Relaxed surfaces of RbTmW2O8 (C2/c)

Miller indices refer to the conventional cell with roughly a = 10.8 Å, b = 10.5 Å, c = 7.6 Å, beta = 130.6°. A slab's termination, or an adsorbate's site, needn't be the most stable one. Unless it was free, the lattice is the bulk crystal's, which may come from another functional.

A (110) slab (32 O, 4 Rb, 4 Tm and 8 W atoms), relaxed in RPBE:
48
Lattice="7.8005 0 0 3.6759 6.7119 0 0 0 27.7283" pbc="T T F"
Rb 5.934 5.693 7.775
O 3.69 3.821 8.013
O 4.677 0.67 8.117
O 7.697 0.616 8.164
O 6.205 2.897 8.242
O 8.669 3.993 8.506
W 3.988 2.248 8.837
W 7.798 2.352 8.823
Tm 9.786 5.826 9.035
O 2.261 1.746 9.1
O 7.437 2.137 10.546
O 4.59 2.525 10.51
O 3.35 5.553 10.847
O 8.439 6.192 10.803
Rb 2.076 2.536 12.018
O 5.681 6.39 12.094
Tm 5.953 2.396 12.325
O 7.214 4.181 12.318
W 4.062 5.791 12.504
W 8 5.794 12.522
O 7.39 0.782 13.035
O 4.566 4.083 13.05
O 9.604 5.222 13.062
O 4.353 0.946 13.184
O 7.123 5.766 14.544
O 1.873 1.49 14.667
O 6.91 2.629 14.679
O 4.086 5.93 14.693
W 3.476 0.918 15.206
W 7.415 0.92 15.224
O 4.262 2.531 15.41
Tm 5.523 4.316 15.403
O 5.795 0.322 15.634
Rb 9.4 4.176 15.71
O 3.037 0.52 16.925
O 8.126 1.159 16.881
O 6.886 4.187 17.219
O 4.039 4.575 17.182
O 9.215 4.966 18.629
Tm 1.69 0.886 18.693
W 3.679 4.36 18.906
W 7.488 4.464 18.892
O 2.808 2.719 19.222
O 5.271 3.815 19.486
O 6.8 6.042 19.611
O 3.78 6.096 19.565
O 7.786 2.891 19.716
Rb 5.542 1.019 19.953

A (110) slab with H added as an adsorbate (1 H, 32 O, 4 Rb, 4 Tm and 8 W atoms, net moment 1 μB), relaxed in RPBE with the first 34 atoms held:
49
Lattice="3.6759 6.7119 0 -7.8005 0 0 0 0 27.7283" pbc="T T F"
Rb -1.867 5.693 6.525
O -4.11 3.821 6.763
O -0.104 0.616 6.914
O -3.124 0.67 6.867
O -1.595 2.897 6.992
O 0.868 3.993 7.256
W -3.813 2.248 7.587
W -0.003 2.352 7.573
O -5.539 1.746 7.85
Tm 1.985 5.826 7.785
O -0.363 2.137 9.296
O -3.21 2.525 9.26
O -4.45 5.553 9.597
O 0.639 6.192 9.553
Rb -5.724 2.536 10.768
O -2.119 6.39 10.844
Tm -1.847 2.396 11.075
O -0.586 4.181 11.068
W -3.739 5.791 11.254
W 0.2 5.794 11.272
O -0.41 0.782 11.785
O -3.234 4.083 11.8
O 1.803 5.222 11.812
O -3.447 0.946 11.934
O -0.677 5.766 13.294
O -5.928 1.49 13.417
O -0.891 2.629 13.429
O -3.714 5.93 13.443
W -4.325 0.918 13.956
W -0.386 0.92 13.974
O -3.538 2.531 14.16
Tm -2.278 4.316 14.153
O -2.005 0.322 14.384
Rb 1.6 4.176 14.46
O -4.7 0.381 15.63
O 0.288 1.201 15.617
O -0.872 4.162 16.028
O -3.536 4.806 16.314
Tm -6.13 0.776 17.261
O -5.216 2.661 17.494
W -0.317 4.572 17.69
O 1.475 5.073 17.685
W -4.471 4.375 17.831
O -1.105 6.081 18.365
O -4.014 6.531 18.567
O -0.484 3.189 18.752
Rb -2.479 1.261 19.161
O -3.604 3.933 19.306
H -3.606 6.268 19.409
